Relaxed surfaces of Ho3As5O12 (R3)

Miller indices refer to the conventional cell with roughly a = 14.9 Å, c = 9.1 Å. A slab's termination, or an adsorbate's site, needn't be the most stable one. Unless it was free, the lattice is the bulk crystal's, which may come from another functional.

A (40-41) slab (40 As, 24 Ho and 96 O atoms), relaxed in r2SCAN with the first 64 atoms held:
160
Lattice="14.8609 0 0 7.4119 12.8806 0 0 0 27.9973" pbc="T T F"
O 14.986 4.237 11.836
O 18.51 10.613 11.892
O 11.248 10.736 11.917
O 3.726 4.895 12.485
O 7.476 11.246 12.497
O 1.466 0.882 12.562
O 6.045 0.937 12.59
O 8.926 0.862 12.607
O 11.01 4.8 12.585
O 5.199 7.272 12.558
O 13.532 0.92 12.672
O 9.651 7.24 12.714
As 5.556 2.735 12.874
As 9.774 3.334 12.943
As 7.764 6.789 12.916
Ho 1.972 3.373 13.033
As 18.477 6.59 12.977
Ho 3.653 0.081 13.102
Ho 13.225 3.227 13.089
As 11.277 6.522 13.125
Ho 5.617 9.555 13.134
As 12.563 10.029 13.068
As 15.009 12.681 13.111
Ho 11.337 0.15 13.208
As 17.178 9.953 13.156
Ho 9.313 9.705 13.299
As 0.085 0.143 13.395
O 3.933 2.264 13.427
O 11.146 2.359 13.372
O 7.496 8.443 13.415
As 14.958 6.365 13.743
O 17.231 11.507 13.932
O 13.561 5.296 14.004
O 11.345 9.118 13.989
O 18.478 9.131 13.986
O 12.586 11.529 13.975
O 16.27 5.267 14.128
O 15.044 2.65 14.229
O 20.111 11.521 14.194
O 9.699 11.651 14.254
O 11.089 6.321 14.929
O 14.977 12.826 14.872
O 3.827 6.445 14.953
O 11.166 0.604 15.522
O 14.916 6.954 15.533
O 3.588 0.508 15.622
O 12.639 2.98 15.594
O 6.036 9.526 15.627
O 8.917 9.451 15.644
O 16.317 9.471 15.598
O 13.523 9.509 15.709
O 2.23 2.948 15.751
As 20.408 11.324 15.911
As 11.056 2.298 16.014
As 15.204 2.497 15.952
As 9.764 11.923 15.98
As 5.142 5.737 16.104
As 7.588 8.389 16.147
Ho 18.505 8.67 16.139
Ho 13.215 11.816 16.126
Ho 16.823 11.962 16.069
As 3.856 2.23 16.162
Ho 13.057 5.264 16.17
Ho 11.328 8.739 16.244
As 7.529 1.766 7.573
O 6.242 0.445 7.99
O 8.867 0.834 7.985
O 7.647 8.037 8.776
As 14.333 11.785 8.864
O 3.919 2.47 9.022
O 11.117 2.235 9.052
O 7.351 2.622 9.279
As 17.134 7.299 9.306
O 8.932 5.128 9.444
O 3.922 6.727 9.384
O 6.096 5.2 9.556
O 12.668 11.497 9.632
O 11.271 9.029 9.682
As 2.545 1.664 9.864
O 11.436 6.389 9.917
Ho 6.011 7.496 9.893
Ho 9.292 7.603 9.879
O 16.994 11.457 9.892
As 12.497 1.564 9.985
Ho 10.902 4.175 10.021
As 11.061 10.718 9.985
Ho 5.551 1.206 10.069
As 18.201 10.309 10.092
Ho 9.409 0.858 10.155
As 7.512 4.36 10.209
Ho 3.986 4.492 10.178
As 15.141 4.764 10.207
O 14.766 12.753 10.241
O 14.057 6.283 10.32
O 16.674 5.797 10.354
O 17.239 8.676 10.442
As 12.7 7.347 10.563
As 7.511 10.629 10.695
O 3.603 0.638 10.914
O 2.323 3.108 10.876
O 12.657 3.106 10.926
O 11.442 0.543 11
O 6.163 9.527 10.968
O 8.86 9.551 11.067
O 9.647 2.975 11.244
O 5.308 3.058 11.21
O 7.642 6.887 11.207
Ho 16.821 5.512 16.275
As 14.935 8.733 16.44
O 11.129 10.962 16.582
As 7.509 2.03 16.707
O 14.979 4.149 16.67
O 18.781 10.844 16.741
As 9.565 5.512 16.831
O 6.11 0.959 17.032
O 3.911 4.831 17.009
O 5.175 7.235 16.983
O 9.823 7.274 17.01
O 8.83 0.959 17.126
O 11.176 4.822 17.183
O 12.676 7.27 17.318
O 15.032 11.29 17.33
O 17.245 7.393 17.4
O 11.288 2.101 17.859
O 7.538 8.607 17.888
O 3.685 2.096 17.964
O 7.451 2.621 18.476
O 16.458 5.146 18.574
O 13.693 5.307 18.631
O 9.115 5.397 18.579
O 11.07 9.28 18.627
O 12.645 11.596 18.567
O 6.083 5.209 18.749
As 11.023 11 18.686
O 17.177 11.42 18.728
As 15.061 4.163 18.764
O 18.722 9.075 18.773
As 18.841 10.906 18.761
As 12.72 1.389 18.931
As 12.984 7.092 19.033
Ho 6.02 7.406 19.108
As 17.425 7.666 19.142
As 15.179 11.157 19.058
Ho 5.656 1.06 19.205
Ho 3.894 4.367 19.181
Ho 9.388 7.53 19.175
Ho 9.549 1.188 19.26
Ho 11.112 4.217 19.337
As 2.443 1.449 19.541
O 3.835 6.597 19.65
O 11.551 0.349 19.728
As 7.065 4.047 19.679
O 11.486 6.502 19.702
O 15.016 12.788 19.653
O 12.796 2.839 19.846
O 5.545 3.112 20.071
O 3.779 0.619 20.212
O 2.503 3.014 20.213
O 9.737 2.959 20.195
O 7.662 7.417 20.314
